Relaxed crystal structures

CaCu7O12 (Im-3), relaxed in r2SCAN:
{"group": "Im-3", "cell": {"a": 7.213}, "sites": [["Ca", "2a", 0, 0, 0], ["Cu", "6b", 0, 0.5, 0.5], ["Cu", "8c", 0.25, 0.25, 0.25], ["O", "24g", 0, 0.1729, 0.3118]]}

Cu2Au2O3 (I41/amd), relaxed in r2SCAN:
{"group": "I4_1/amd", "origin": 2, "cell": {"a": 5.962, "c": 10.482}, "sites": [["Au", "8c", 0, 0, 0], ["Cu", "8d", 0, 0, 0.5], ["O", "8e", 0, 0.25, 0.1312], ["O", "4b", 0, 0.25, 0.375]]}

CuAuO2 (R-3m), relaxed in r2SCAN:
{"group": "R-3m", "cell": {"a": 2.987, "c": 18.194}, "sites": [["Au", "3a", 0, 0, 0], ["Cu", "3b", 0, 0, 0.5], ["O", "6c", 0, 0, 0.1111]]}

CaCu4Au3O12 (Im-3), relaxed in r2SCAN:
{"group": "Im-3", "cell": {"a": 7.449}, "sites": [["Ca", "2a", 0, 0, 0], ["Au", "6b", 0, 0.5, 0.5], ["Cu", "8c", 0.25, 0.25, 0.25], ["O", "24g", 0, 0.1777, 0.3004]]}

PbCu4Au3O12 (Im-3), relaxed in r2SCAN:
{"group": "Im-3", "cell": {"a": 7.489}, "sites": [["Pb", "2a", 0, 0, 0], ["Au", "6b", 0, 0.5, 0.5], ["Cu", "8c", 0.25, 0.25, 0.25], ["O", "24g", 0, 0.1764, 0.301]]}

PbCu5Pt2O12 (Pn-3), relaxed in r2SCAN:
{"group": "Pn-3", "origin": 2, "cell": {"a": 7.431}, "sites": [["Pb", "2a", 0.25, 0.25, 0.25], ["Cu", "6d", 0.25, 0.75, 0.75], ["Cu", "4b", 0, 0, 0], ["Pt", "4c", 0.5, 0.5, 0.5], ["O", "24h", 0.2502, 0.4227, 0.5682]]}

TlCu4Au3O12 (Im-3), relaxed in r2SCAN:
{"group": "Im-3", "cell": {"a": 7.459}, "sites": [["Tl", "2a", 0, 0, 0], ["Au", "6b", 0, 0.5, 0.5], ["Cu", "8c", 0.25, 0.25, 0.25], ["O", "24g", 0, 0.1753, 0.2981]]}

PbCu4Au3O12 (Im-3), relaxed in HSE06:
{"group": "Im-3", "cell": {"a": 7.467}, "sites": [["Pb", "2a", 0, 0, 0], ["Cu", "8c", 0.25, 0.25, 0.25], ["Au", "6b", 0, 0.5, 0.5], ["O", "24g", 0, 0.1756, 0.3012]]}

PbCu4Au3O12 (Im-3), relaxed in r2SCAN+U:
{"group": "Im-3", "cell": {"a": 7.498}, "sites": [["Pb", "2a", 0, 0, 0], ["Au", "6b", 0, 0.5, 0.5], ["Cu", "8c", 0.25, 0.25, 0.25], ["O", "24g", 0, 0.1731, 0.2989]]}

PbCu4Au3O12 (Cmmm), relaxed in r2SCAN:
{"group": "Cmmm", "cell": {"a": 7.445, "b": 9.888, "c": 6.2}, "sites": [["Au", "2a", 0, 0, 0], ["Au", "2d", 0, 0, 0.5], ["Pb", "2b", 0.5, 0, 0], ["Au", "2c", 0.5, 0, 0.5], ["Cu", "8m", 0.25, 0.25, 0.2532], ["O", "8p", 0.1992, 0.1328, 0], ["O", "8q", 0.1884, 0.1371, 0.5], ["O", "8n", 0, 0.3561, 0.2681]]}

PbCu4Au3O12 (P2), relaxed in r2SCAN:
{"group": "P2", "cell": {"a": 6.176, "b": 5.995, "c": 6.613, "beta": 101.61}, "sites": [["Au", "1a", 0, 0, 0], ["Au", "1a", 0, 0.5219, 0], ["Cu", "1d", 0.5, 0.007, 0.5], ["Au", "1d", 0.5, 0.5143, 0.5], ["Pb", "1b", 0, 0.2591, 0.5], ["Cu", "1b", 0, 0.7648, 0.5], ["Cu", "1c", 0.5, 0.2603, 0], ["Cu", "1c", 0.5, 0.7614, 0], ["O", "2e", 0.044, 0.9919, 0.305], ["O", "2e", 0.0246, 0.5317, 0.3039], ["O", "2e", 0.3273, 0.0065, 0.047], ["O", "2e", 0.3272, 0.5152, 0.0463], ["O", "2e", 0.6357, 0.2443, 0.3867], ["O", "2e", 0.649, 0.7771, 0.3959]]}
